Relaxed structures: I-42m Zr3GeO8(101) on Cmce BaSiN2(010)

3 cells of Zr3GeO8(101) on 2 of BaSiN2(010), with [13-1] along [10-1]; the film is strained by +0.8% and −3.4% in the plane and +1.6% along its normal. The learned potential PET-MAD placed the film on the substrate, for up to three pairs of terminations. DFT then relaxed up to 6 Å on each side of the interface, with the rest of the substrate held and the rest of the film rigid, and the same atoms of each slab alone.

The interface (32 Ba, 12 Ge, 64 N, 96 O, 32 Si and 36 Zr atoms), relaxed in r2SCAN+rVV10:
272
Lattice="5.5994 7.5741 0 -5.5994 7.5741 0 0 0 56" pbc="T T F"
Ba 0.004 3.434 7.405
Ba -2.795 7.945 7.412
Ba 2.805 7.945 7.412
Ba 0.004 11.008 7.405
N 0 0.67 8.12
N 0 8.244 8.12
N -2.798 10.707 8.121
N 2.801 10.707 8.121
N -4.199 5.685 8.208
N -1.398 5.689 8.204
N 1.4 5.685 8.208
N 4.201 5.688 8.204
Si -2.797 4.818 8.686
Si 2.802 4.818 8.686
Si 0.002 6.558 8.686
Si 0.002 14.132 8.686
Si 0.003 1.087 9.846
Si 0.003 8.661 9.846
Si -2.796 10.29 9.848
Si 2.803 10.29 9.848
N -1.398 1.9 10.411
N 1.403 1.901 10.41
N -2.797 4.391 10.419
N 2.803 4.391 10.419
N 0.002 6.987 10.416
N -1.398 9.474 10.411
N 1.403 9.476 10.41
N 0.002 14.561 10.416
Ba 0.001 4.317 11.142
Ba -2.796 7.06 11.139
Ba 2.804 7.06 11.139
Ba 0.001 11.891 11.142
Ba 0 0.492 13.088
Ba 0 8.066 13.088
Ba -2.8 10.869 13.088
Ba 2.8 10.869 13.088
N 0 3.176 13.804
N -2.8 8.185 13.804
N 2.8 8.185 13.804
N 0 10.75 13.804
N -4.2 5.681 13.854
N -1.4 5.681 13.854
N 1.4 5.681 13.854
N 4.2 5.681 13.854
Si 0 4.85 14.398
Si -2.8 6.511 14.398
Si 2.8 6.511 14.398
Si 0 12.424 14.398
Si 0 2.724 15.519
Si -2.8 8.637 15.519
Si 2.8 8.637 15.519
Si 0 10.298 15.519
N -1.4 1.893 16.064
N 1.4 1.893 16.064
N 0 4.398 16.114
N -2.8 6.963 16.114
N 2.8 6.963 16.114
N -1.4 9.468 16.064
N 1.4 9.468 16.064
N 0 11.972 16.114
Ba -2.8 4.279 16.829
Ba 2.8 4.279 16.829
Ba 0 7.082 16.829
Ba 0 14.656 16.829
Ba 0 3.295 18.774
Ba -2.8 8.066 18.774
Ba 2.8 8.066 18.774
Ba 0 10.869 18.774
N 0 0.611 19.489
N -4.2 5.681 19.539
N -1.4 5.681 19.539
N 1.4 5.681 19.539
N 4.2 5.681 19.539
N 0 8.185 19.489
N -2.8 10.75 19.489
N 2.8 10.75 19.489
Si -2.8 4.85 20.084
Si 2.8 4.85 20.084
Si 0 6.511 20.084
Si 0 14.085 20.084
Si 0 1.063 21.205
Si 0 8.637 21.205
Si -2.8 10.298 21.205
Si 2.8 10.298 21.205
N -1.4 1.893 21.749
N 1.4 1.893 21.749
N -1.4 9.468 21.749
N 1.4 9.468 21.749
N -2.8 4.398 21.799
N 2.8 4.398 21.799
N 0 6.963 21.799
N 0 14.537 21.799
Ba 0 4.279 22.515
Ba -2.8 7.082 22.515
Ba 2.8 7.082 22.515
Ba 0 11.853 22.515
Ba 0.026 8.072 24.446
Ba 0.01 0.525 24.46
Ba -2.81 10.847 24.511
Ba 2.806 10.833 24.506
N -1.387 13.246 25.149
N -4.204 5.71 25.241
N -2.698 8.183 25.222
N 2.831 8.163 25.187
N -0.016 10.734 25.196
N 0.015 3.191 25.275
N -1.391 5.639 25.264
N 1.393 5.684 25.29
Si -0.011 12.415 25.747
Si 0.008 4.838 25.824
Si -2.771 6.506 25.789
Si 2.833 6.487 25.774
Si 2.854 8.583 26.944
Si 0.02 10.321 26.945
Si 0.038 2.719 26.998
Si -2.732 8.594 26.983
N -1.344 1.841 27.43
N -4.136 9.457 27.379
N 1.446 9.477 27.364
N -2.773 6.912 27.494
N 2.872 6.9 27.474
N -0.018 12.002 27.469
N 0.017 4.385 27.632
N -1.332 9.444 27.564
Ba 0.098 7.106 27.987
Ba 0.108 14.724 27.978
Ba -2.881 4.191 28.175
Ba 2.862 4.166 28.378
O 1.317 2.915 30.445
O 1.066 7.789 30.395
O 1.207 12.979 30.464
O -2.099 3.4 30.752
O 3.467 5.842 30.82
Zr -0.245 4.059 30.919
O -2.092 8.354 30.909
Zr -0.322 9.152 30.934
Zr -0.315 14.06 31.208
O -1.671 10.721 31.741
O -1.637 5.646 31.777
O 3.926 8.159 31.783
Zr 2.094 6.935 31.86
Zr -3.471 9.417 31.902
Zr 2.165 11.95 31.916
O 0.92 5.24 32.243
O 0.931 10.268 32.226
O -4.7 7.748 32.347
O -0.043 2.828 32.614
O -0.046 7.948 32.673
O -0.063 12.857 32.76
Ge -1.297 6.756 33.1
Ge 4.299 9.251 33.117
Ge -1.398 11.717 33.158
O 3.053 5.341 33.722
O -2.524 7.85 33.745
O 3.071 10.389 33.672
O -3.311 5.28 33.796
O 2.268 7.799 33.782
O -3.289 10.365 33.769
Zr 1.052 4.388 34.193
Zr 1.065 9.404 34.183
Zr -4.509 6.878 34.273
O -0.791 5.708 34.443
O 4.795 8.233 34.473
O -0.802 10.724 34.471
O -0.374 3.3 35.222
O -0.365 8.357 35.254
O -0.381 13.412 35.267
Zr -2.238 4.288 35.418
Zr 3.346 6.823 35.429
Zr -2.235 9.335 35.437
O 1.493 5.799 35.615
O -4.095 8.337 35.629
O 1.501 10.857 35.596
O 1.952 3.209 36.348
O -3.648 5.734 36.348
O 1.952 8.259 36.348
Zr 0.057 1.829 36.576
Zr 0.056 6.878 36.576
Zr 0.056 11.927 36.576
O -1.179 5.292 37.026
O 4.421 7.817 37.026
O -1.179 10.341 37.026
O -1.991 2.853 37.139
O 3.608 5.378 37.139
O -1.991 7.902 37.139
Ge 2.341 4.279 37.713
Ge -3.258 6.803 37.713
Ge 2.341 9.328 37.713
O 1.052 5.344 38.298
O -4.547 7.869 38.298
O 1.053 10.394 38.298
O 0.241 2.748 38.402
O 0.24 7.797 38.402
O 0.24 12.847 38.402
Zr -0.976 4.354 38.834
Zr 4.623 6.878 38.834
Zr -0.976 9.403 38.834
O -2.867 5.754 39.091
O 2.732 8.278 39.091
O -2.867 10.803 39.091
O 3.15 5.835 39.815
O -2.45 8.359 39.815
O 3.15 10.884 39.815
Zr 1.291 1.777 40.009
Zr 1.291 6.826 40.009
Zr 1.291 11.876 40.009
O -0.563 0.767 40.213
O -0.563 5.816 40.213
O -0.563 10.866 40.213
O -0.139 3.209 40.939
O -0.139 8.259 40.939
O -0.139 13.308 40.939
Zr -2.034 6.878 41.167
Zr 3.565 9.403 41.167
Zr -2.034 11.927 41.167
O -3.269 5.292 41.617
O 2.33 7.817 41.617
O -3.269 10.341 41.617
O 1.518 5.378 41.73
O -4.082 7.902 41.73
O 1.518 10.427 41.73
Ge 0.251 4.279 42.303
Ge 0.251 9.328 42.303
Ge 0.251 14.377 42.303
O -1.038 5.344 42.889
O 4.561 7.869 42.889
O -1.038 10.394 42.889
O -1.85 2.748 42.992
O 3.749 5.273 42.992
O -1.85 7.797 42.992
Zr -3.079 4.384 43.422
Zr 2.521 6.909 43.422
Zr -3.079 9.433 43.422
O 0.653 3.095 43.548
O 0.653 8.144 43.548
O 0.653 13.194 43.548
O 1.117 5.754 44.47
O -4.483 8.279 44.47
O 1.117 10.804 44.47
Zr -0.755 1.762 44.56
Zr -0.755 6.811 44.56
Zr -0.755 11.86 44.56
O -2.591 5.806 44.831
O 3.009 8.33 44.831
O -2.591 10.855 44.831
O -2.079 3.159 45.706
O 3.52 5.684 45.706
O -2.079 8.209 45.706
Zr 1.689 4.439 45.939
Zr -3.91 6.963 45.939
Zr 1.689 9.488 45.939
O 0.453 2.796 46.028
O 0.453 7.845 46.028
O 0.453 12.895 46.028
O -0.534 5.49 46.528
O 5.066 8.015 46.528
O -0.534 10.54 46.528
Ge -1.668 4.199 47.115
Ge 3.931 6.724 47.115
Ge -1.668 9.249 47.115
O -3.056 5.184 47.613
O 2.543 7.708 47.613
O -3.056 10.233 47.613
Zr 0.627 1.883 47.74
Zr 0.627 6.933 47.74
Zr 0.627 11.982 47.74
O 1.677 5.232 47.758
O -3.922 7.757 47.758
O 1.677 10.282 47.758
O -0.864 3.216 48.334
O -0.864 8.266 48.334
O -0.864 13.315 48.334

The strained slab of I-42m Zr3GeO8(101) alone (12 Ge, 96 O and 36 Zr atoms), relaxed in r2SCAN+rVV10:
144
Lattice="5.5994 7.5741 0 -5.5994 7.5741 0 0 0 32" pbc="T T F"
O 1.195 2.892 7.035
O 1.195 7.942 7.035
O 1.196 12.992 7.035
O -2.071 3.406 7.444
O 3.529 5.931 7.444
O -2.071 8.456 7.444
Zr -0.254 4.069 7.717
Zr -0.254 9.118 7.717
Zr -0.254 14.168 7.717
O -1.628 5.707 8.412
O 3.971 8.232 8.412
O -1.628 10.756 8.412
Zr 2.163 6.972 8.483
Zr -3.437 9.497 8.483
Zr 2.162 12.022 8.483
O 0.96 5.287 8.928
O -4.639 7.812 8.928
O 0.96 10.337 8.928
O -0.025 2.879 9.337
O -0.025 7.929 9.337
O -0.025 12.978 9.337
Ge -1.303 6.754 9.781
Ge 4.297 9.279 9.781
Ge -1.302 11.804 9.781
O -3.277 5.333 10.408
O 3.106 5.376 10.368
O -2.493 7.901 10.369
O 2.323 7.858 10.408
O -3.276 10.383 10.408
O 3.106 10.425 10.369
Zr 1.117 4.411 10.866
Zr -4.482 6.936 10.866
Zr 1.117 9.46 10.866
O -0.758 5.739 11.11
O 4.841 8.264 11.11
O -0.759 10.789 11.11
O -0.336 3.354 11.89
O -0.336 8.403 11.89
O -0.336 13.453 11.89
Zr -2.207 4.336 12.064
Zr 3.393 6.861 12.064
Zr -2.207 9.386 12.064
O 1.536 5.856 12.257
O -4.063 8.381 12.257
O 1.536 10.905 12.257
O 1.986 3.257 12.988
O -3.613 5.782 12.988
O 1.986 8.307 12.988
Zr 0.091 1.877 13.216
Zr 0.091 6.926 13.216
Zr 0.091 11.975 13.216
O -1.144 5.34 13.666
O 4.455 7.865 13.666
O -1.144 10.389 13.666
O -1.957 2.901 13.779
O 3.643 5.425 13.779
O -1.956 7.95 13.779
Ge 2.376 4.327 14.352
Ge -3.224 6.851 14.352
Ge 2.376 9.376 14.352
O 1.087 5.392 14.938
O -4.512 7.917 14.938
O 1.087 10.442 14.938
O 0.275 2.796 15.041
O 0.275 7.845 15.041
O 0.275 12.895 15.041
Zr -0.941 4.402 15.474
Zr 4.658 6.926 15.474
Zr -0.941 9.451 15.474
O -2.833 5.802 15.731
O 2.767 8.326 15.731
O -2.833 10.851 15.731
O -2.415 3.358 16.455
O 3.184 5.883 16.455
O -2.415 8.407 16.455
Zr 1.325 1.825 16.649
Zr 1.325 6.874 16.649
Zr 1.325 11.924 16.649
O -0.528 0.815 16.852
O -0.528 5.864 16.852
O -0.528 10.914 16.852
O -0.105 3.257 17.578
O -0.105 8.307 17.578
O -0.105 13.356 17.578
Zr -2 6.926 17.807
Zr 3.6 9.451 17.807
Zr -2 11.975 17.807
O -3.235 5.34 18.257
O 2.365 7.865 18.257
O -3.235 10.389 18.257
O 1.552 5.426 18.369
O -4.047 7.95 18.369
O 1.552 10.475 18.369
Ge 0.285 4.327 18.943
Ge 0.285 9.376 18.943
Ge 0.285 14.425 18.943
O -1.004 5.392 19.529
O 4.596 7.917 19.529
O -1.004 10.442 19.529
O -1.816 2.796 19.632
O 3.784 5.321 19.632
O -1.816 7.845 19.632
Zr -3.044 4.432 20.062
Zr 2.555 6.957 20.062
Zr -3.044 9.481 20.062
O 0.688 3.143 20.188
O 0.688 8.192 20.188
O 0.688 13.242 20.188
O 1.151 5.802 21.11
O -4.448 8.327 21.11
O 1.151 10.852 21.11
Zr -0.721 1.81 21.2
Zr -0.721 6.859 21.2
Zr -0.721 11.908 21.2
O -2.556 5.854 21.471
O 3.043 8.378 21.471
O -2.556 10.903 21.471
O -2.044 3.208 22.346
O 3.555 5.732 22.346
O -2.044 8.257 22.346
Zr 1.724 4.487 22.579
Zr -3.875 7.011 22.579
Zr 1.724 9.536 22.579
O 0.488 2.844 22.668
O 0.488 7.893 22.668
O 0.488 12.943 22.668
O -0.499 5.538 23.168
O 5.1 8.063 23.168
O -0.499 10.588 23.168
Ge -1.634 4.247 23.755
Ge 3.966 6.772 23.755
Ge -1.634 9.297 23.755
O -3.022 5.231 24.253
O 2.578 7.756 24.253
O -3.022 10.281 24.253
Zr 0.661 1.931 24.38
O 1.712 5.28 24.398
Zr 0.661 6.981 24.38
O -3.888 7.805 24.398
O 1.712 10.33 24.398
Zr 0.661 12.03 24.38
O -0.829 3.264 24.974
O -0.829 8.314 24.974
O -0.829 13.363 24.974
